Relaxed surfaces of PbLa7GaAl7O24 (R3)

Miller indices refer to the conventional cell with roughly a = 10.8 Å, c = 26.3 Å. A slab's termination, or an adsorbate's site, needn't be the most stable one. Unless it was free, the lattice is the bulk crystal's, which may come from another functional.

A (11-20) slab (28 Al, 4 Ga, 28 La, 96 O and 4 Pb atoms), relaxed in r2SCAN with the first 64 atoms held:
160
Lattice="10.7589 0 0 -0.0551 15.2348 0 0 0 26.3301" pbc="T T F"
O 8.027 9.512 11.369
O 2.676 1.919 11.585
O 8.049 1.911 11.665
O 2.67 9.517 11.662
Al 2.644 0.034 11.843
La 5.403 1.913 11.814
La 10.746 1.878 11.831
Al 2.696 3.782 11.826
La 10.701 5.714 11.844
Al 8.045 7.582 11.802
La 5.316 9.529 11.839
Al 8.009 11.455 11.828
La 5.314 13.302 11.829
La -0.022 13.353 11.826
Al 8.054 0.006 11.856
Al 8.073 3.81 11.855
La 5.398 5.717 11.854
Al 2.663 7.6 11.854
La 0.003 9.521 11.872
Al 2.654 11.445 11.85
O 8.069 5.694 11.99
O 8.037 13.33 12.047
O 2.619 5.656 12.09
O 2.672 13.367 12.104
O 1.176 0.11 13.003
O 6.537 0.136 13.088
O 4.131 3.613 13.111
O 9.57 3.648 13.077
O 1.255 7.762 13.073
O 6.608 7.821 13.055
O 9.43 11.218 13.058
O 4.077 11.291 13.117
O 9.277 7.861 13.213
O 9.22 0.146 13.304
O 6.797 3.642 13.274
O 3.914 7.736 13.297
O 1.392 11.288 13.275
O 6.785 11.25 13.284
O 3.784 0.332 13.431
O 1.56 3.466 13.437
O 0.088 5.649 14.307
O 5.323 5.718 14.343
O 5.302 13.339 14.324
O 10.663 13.27 14.288
Ga 0.013 0.009 14.543
Pb 2.945 2.09 14.543
Al 5.422 3.849 14.543
Pb 8.044 5.71 14.543
Al 5.366 7.624 14.531
Ga 10.716 7.606 14.543
La 2.67 9.532 14.543
Al 5.326 11.418 14.543
Al 10.709 11.422 14.527
La 8.031 13.338 14.543
Al 5.381 0 14.583
La 8.081 1.937 14.556
Al -0.015 3.779 14.592
La 2.674 5.757 14.55
La 8.015 9.497 14.564
La 2.628 13.315 14.567
O 5.33 9.525 14.72
O -0.024 9.565 14.738
O 5.33 1.923 14.779
O 10.65 1.921 14.802
O 3.789 0.132 8.021
O 9.104 0.03 8.148
O 7.088 3.773 8.144
O 3.597 7.66 8.071
O 1.484 11.236 8.082
O 1.669 3.789 8.199
O 8.984 7.807 8.189
O 7.184 11.081 8.247
O 5.551 13.184 8.844
Pb 2.589 13.277 8.801
O 5.339 5.643 8.918
O 10.677 5.743 8.947
La 2.685 5.719 9.019
La 8.018 5.676 9.044
La 8.073 13.35 9.022
O 10.677 13.336 9.02
La 2.716 1.866 9.095
La 8.076 1.9 9.102
La 2.65 9.571 9.113
O 10.745 1.914 9.216
Al 5.598 3.834 9.234
Ga 5.139 7.596 9.152
Pb 8.252 9.541 9.181
Ga 5.131 15.121 9.174
Al 10.511 15.213 9.248
O 5.391 1.989 9.263
Al 0.204 3.828 9.259
Al 10.515 7.58 9.278
O 10.59 9.525 9.298
O 5.216 9.572 9.257
Al 5.586 11.385 9.282
Al 0.162 11.496 9.257
O 9.302 3.894 10.232
O 1.403 7.543 10.224
O 6.802 7.463 10.248
O 9.265 11.559 10.241
O 6.813 15.121 10.244
O 1.377 15.171 10.249
O 3.92 3.94 10.302
O 3.918 11.557 10.311
O 6.603 3.951 10.725
O 9.53 7.451 10.74
O 1.169 11.506 10.74
O 9.483 15.143 10.74
O 1.147 3.923 10.808
O 4.111 7.437 10.75
O 6.535 11.562 10.77
O 4.156 15.147 10.824
O 3.87 3.949 15.602
O 9.228 11.533 15.635
O 1.458 15.027 15.641
O 6.837 15.158 15.641
O 9.277 3.897 15.681
O 1.497 7.538 15.667
O 6.798 7.576 15.679
O 3.863 11.521 15.663
O 1.204 11.541 16.138
O 6.571 11.519 16.102
O 6.564 3.879 16.177
O 1.198 3.959 16.244
O 4.119 7.549 16.157
O 4.161 15.069 16.207
O 9.489 7.571 16.26
O 9.47 15.118 16.298
O 2.726 1.9 16.812
Al 2.872 3.912 17.103
Al 8.258 11.462 17.141
Al 2.477 15.169 17.08
O 8.046 1.921 17.177
Al 8.268 3.865 17.155
Al 2.459 7.607 17.174
Al 7.811 7.575 17.16
O 2.65 9.539 17.18
O 8.013 9.558 17.195
Al 2.881 11.448 17.161
Al 7.798 15.193 17.173
La 5.416 1.898 17.312
La 10.737 1.925 17.283
La -0.02 9.533 17.288
La 5.362 9.517 17.266
La 5.37 5.734 17.38
O 8.015 5.708 17.45
La 10.707 5.733 17.431
O 2.719 5.751 17.382
La 0.007 13.343 17.419
O 2.64 13.302 17.404
La 5.361 13.294 17.418
O 7.974 13.299 17.39
O 1.17 0.139 18.24
O 4.256 3.709 18.229
O 9.735 11.423 18.232
O 6.419 0.037 18.273
O 9.716 3.78 18.274
O 6.353 7.642 18.263
O 1.009 7.661 18.267
O 4.338 11.376 18.259

A (10-14) slab (28 Al, 4 Ga, 28 La, 96 O and 4 Pb atoms), relaxed in r2SCAN with the first 64 atoms held:
160
Lattice="10.7865 0 0 0 15.2349 0 0 0 26.2695" pbc="T T F"
O 10.528 1.882 11.685
La 2.7 5.675 11.749
O 5.158 9.502 11.744
O 0.255 13.232 11.739
La 2.713 1.84 11.781
O 5.217 1.869 11.772
La 8.097 1.873 11.757
Al 10.737 3.74 11.786
Al 5.393 3.761 11.775
La 8.108 5.645 11.769
O 5.613 5.683 11.757
Ga 0 7.567 11.771
Al 5.354 7.578 11.788
La 2.671 9.482 11.824
La 8.122 9.492 11.817
O 10.592 9.526 11.797
Al 0.016 11.383 11.778
Al 5.393 11.427 11.843
La 2.717 13.314 11.813
O 5.594 13.297 11.751
La 8.082 13.296 11.826
Ga 0 15.205 11.799
Al 5.405 15.202 11.8
O 0.236 5.61 11.895
O 6.849 7.71 12.944
O 1.54 0.067 12.963
O 6.881 0.16 13.044
O 3.914 3.9 13.014
O 9.293 3.946 13.008
O 3.923 11.499 13.017
O 9.357 11.524 13.043
O 1.47 7.719 13.07
O 6.653 3.589 13.233
O 4.154 7.443 13.239
O 1.269 11.244 13.22
O 6.663 11.215 13.217
O 9.505 14.937 13.221
O 4.14 15.104 13.199
O 9.51 7.444 13.264
O 1.106 3.421 13.359
O 2.453 5.608 14.425
Al 2.701 15.22 14.43
La 5.372 1.831 14.456
O 8.568 1.846 14.468
O 2.959 1.871 14.47
Al 2.717 3.733 14.496
Al 8.109 3.789 14.457
La 5.393 5.672 14.486
O 7.889 5.664 14.493
La 10.779 5.709 14.482
Al 2.69 7.551 14.477
Al 8.08 7.575 14.461
La 0 9.484 14.491
O 2.881 9.468 14.491
La 5.38 9.506 14.495
O 8.272 9.48 14.463
Al 2.693 11.396 14.482
Al 8.081 11.379 14.494
O 2.439 13.318 14.506
Pb 5.393 13.279 14.472
O 7.947 13.263 14.497
La 10.763 13.266 14.463
Al 8.135 15.151 14.479
Pb 0 2.041 14.739
O 9.694 7.595 8.015
O 1.096 3.679 8.069
O 6.42 3.761 8.083
O 4.423 7.701 8.116
O 1.061 11.342 8.097
O 9.724 15.147 8.064
O 4.387 15.165 8.083
O 6.261 11.057 8.201
Pb 0.045 5.683 8.81
O 7.886 13.207 8.932
La 5.384 1.886 9.018
La 10.735 1.882 9.002
O 2.713 5.705 9.014
La 5.423 5.686 9.016
La 10.757 9.521 9.011
La 0.024 13.31 9.02
O 2.848 1.909 9.092
O 8.17 1.883 9.071
O 7.858 5.756 9.132
Al 8.293 7.614 9.149
O 2.93 9.539 9.106
Pb 5.222 9.475 9.129
O 8.331 9.543 9.083
O 2.646 13.295 9.077
La 5.375 13.315 9.075
Al 8.274 15.16 9.139
Al 2.491 3.774 9.215
Al 7.866 3.792 9.186
Al 2.925 7.575 9.202
Al 7.849 11.318 9.238
Al 2.505 11.418 9.203
Al 2.931 15.208 9.164
O 1.26 0.065 10.041
O 6.544 7.863 10.041
O 6.637 0.029 10.149
O 1.299 7.726 10.135
O 4.163 3.886 10.203
O 9.511 3.897 10.167
O 4.17 11.498 10.209
O 9.553 11.532 10.197
O 9.252 15.019 10.628
O 1.514 3.677 10.745
O 6.866 3.672 10.672
O 3.899 7.452 10.694
O 9.21 7.506 10.687
O 1.501 11.249 10.671
O 6.902 11.309 10.734
O 3.93 15.104 10.662
O 1.144 0.196 15.495
O 6.604 7.67 15.544
O 6.712 0.199 15.611
O 4.185 3.875 15.589
O 9.599 3.913 15.59
O 1.213 7.632 15.593
O 4.139 11.428 15.616
O 9.568 11.433 15.593
O 6.884 3.612 16.012
O 3.909 7.408 16.043
O 1.456 3.672 16.125
O 9.343 7.477 16.087
O 6.854 11.24 16.118
O 1.443 11.261 16.061
O 3.878 15.145 16.117
O 9.324 15.042 16.152
Al 0.191 15.16 17.034
O 10.659 1.875 17.139
Al 5.159 3.748 17.093
Al 10.555 3.814 17.124
Al 0.229 7.572 17.096
Al 5.157 11.379 17.089
Al 10.586 11.377 17.067
O 0.14 13.252 17.128
Ga 5.608 15.17 17.143
O 5.542 5.569 17.213
La 8.08 5.634 17.233
O 0.085 5.659 17.239
Ga 5.615 7.561 17.154
O 10.714 9.448 17.195
La 2.711 9.457 17.227
O 5.278 9.475 17.221
La 8.143 9.461 17.241
La 2.703 13.238 17.22
La 8.053 13.229 17.241
La 2.727 1.829 17.262
La 8.083 1.807 17.256
O 5.307 1.906 17.261
La 2.661 5.642 17.263
O 5.483 13.211 17.298
O 1.631 15.218 18.118
O 3.683 3.799 18.18
O 9.101 3.792 18.189
O 1.689 7.591 18.182
O 7.158 7.581 18.231
O 3.675 11.389 18.183
O 9.148 11.406 18.176
O 7.132 15.195 18.264

A (01-12) slab (28 Al, 4 Ga, 28 La, 96 O and 4 Pb atoms), relaxed in r2SCAN with the first 61 atoms held:
160
Lattice="10.7589 0 0 0 10.7865 0 0 0 30.8344" pbc="T T F"
O 1.479 1.257 11.996
O 9.544 1.43 11.983
O 4.194 1.479 11.977
O 1.512 6.59 11.979
O 4.2 6.886 12.023
La 8.131 0.023 13.731
La 5.465 2.694 13.747
O 8.097 2.84 13.728
O 2.789 2.94 13.69
O 5.319 5.157 13.683
Pb 8.122 5.393 13.744
La 5.445 8.072 13.718
O 2.722 8.29 13.746
O 0.096 10.532 13.687
La 2.728 0 13.754
La 0.009 2.704 13.751
O 0.084 5.193 13.752
La 2.733 5.4 13.791
La 0.022 8.069 13.769
O 8.087 8.348 13.783
O 5.457 10.567 13.756
O 9.379 1.282 15.397
O 1.339 1.494 15.437
O 3.981 1.24 15.521
O 6.641 1.466 15.462
O 3.957 6.669 15.522
O 1.304 6.845 15.531
Al 2.744 2.704 15.634
Al 8.121 2.651 15.616
Ga 5.45 5.393 15.64
O 9.401 6.646 15.565
O 6.652 6.96 15.561
Ga 0.042 0 15.66
Al 5.433 0.039 15.651
Al 0.041 5.381 15.658
Al 2.76 8.099 15.657
Al 8.17 8.086 15.685
O 4.152 3.923 15.796
O 1.493 4.147 15.77
O 9.638 9.247 15.762
O 4.277 9.331 15.787
O 1.594 9.547 15.797
O 9.558 3.905 15.855
O 6.889 4.063 15.895
O 7.03 9.674 15.983
O 8.139 2.219 17.546
La 8.151 5.414 17.531
La 0.068 8.074 17.53
La 2.733 0.013 17.589
O 5.484 0.236 17.574
O 0.164 0.258 17.572
O 2.737 2.512 17.551
La 0.091 2.689 17.563
La 5.404 2.722 17.554
La 2.737 5.393 17.566
O 0.077 5.57 17.559
O 5.431 5.588 17.598
O 8.138 7.828 17.57
O 2.765 7.908 17.562
La 5.411 8.058 17.564
Pb 7.869 0 17.742
O 1.387 6.717 7.823
O 9.397 1.38 7.935
O 6.577 6.867 7.853
O 1.378 1.402 8.004
O 4.094 1.357 7.974
Ga 10.729 0.04 8.067
Al 5.467 0.097 8.131
O 6.778 1.372 8.063
Ga 5.637 5.299 8.119
Al 0.017 5.484 8.143
O 9.364 6.726 8.081
Al 8.011 8.072 8.115
O 6.686 9.484 8.145
Al 2.727 2.624 8.175
Al 8.151 2.675 8.151
O 6.885 3.973 8.179
O 9.538 4.058 8.184
Al 2.432 8.122 8.159
O 3.919 9.149 8.196
O 9.334 9.409 8.15
O 4.043 4.274 8.28
O 1.278 9.433 8.309
O 1.463 4.075 8.353
La 2.696 0.014 9.856
La 8.079 0.002 9.886
La 0 2.674 9.886
La 5.424 2.679 9.901
Pb 2.544 5.25 9.911
La 8.143 5.393 9.944
O 2.812 7.485 9.869
La 5.395 8.14 9.886
La 10.633 8.117 9.922
O 5.351 0.122 9.956
O 10.724 0.187 10.001
O 2.793 2.458 9.978
O 8.162 2.555 9.99
O 0.109 5.616 9.982
O 5.577 5.686 9.976
O 8.018 7.941 9.974
O 3.869 4.288 11.496
O 1.315 9.279 11.602
O 1.286 3.938 11.656
O 6.593 3.916 11.701
O 9.373 4.145 11.714
O 6.643 9.346 11.733
O 3.934 9.521 11.678
O 9.347 9.512 11.728
Al 2.712 2.685 11.825
Al 8.103 2.708 11.846
Al 5.418 5.444 11.812
Al 0.038 10.77 11.832
Al 5.406 10.775 11.842
O 6.845 1.249 11.94
Al 0.043 5.396 11.867
Al 2.731 8.03 11.858
Al 8.078 8.099 11.882
O 6.861 6.667 12.044
O 9.56 6.86 11.96
O 6.796 3.935 19.249
O 1.313 3.937 19.343
O 9.429 4.05 19.343
O 4.058 4.107 19.345
O 1.301 9.378 19.278
Al 8.158 2.621 19.449
O 6.711 9.346 19.403
Al 0.052 0.007 19.457
Al 2.785 2.717 19.526
Al 0.093 5.389 19.467
Al 5.471 5.364 19.467
Al 8.106 8.035 19.464
Al 2.719 8.103 19.475
O 9.449 9.42 19.454
O 4.003 9.527 19.453
O 4.202 1.458 19.623
O 6.86 6.634 19.621
O 1.461 6.657 19.578
O 9.522 6.745 19.607
Al 5.398 10.775 19.563
O 1.502 1.277 19.686
O 6.839 1.288 19.689
O 9.586 1.411 19.73
O 4.171 6.814 19.712
La 5.45 2.672 21.237
La 0.213 2.803 21.218
La 8.123 5.26 21.179
La 0.071 8.13 21.177
La 8.118 10.646 21.202
O 5.636 4.967 21.318
O 2.448 8.299 21.335
O 8.088 2.907 21.439
O 2.738 3.045 21.441
O 10.755 5.171 21.428
O 0.036 10.525 21.45
Pb 2.567 10.64 21.397
La 2.987 5.561 21.502
La 5.374 8.1 21.484
O 8.125 8.23 21.462
O 5.665 10.628 21.489
O 4.24 6.808 22.797
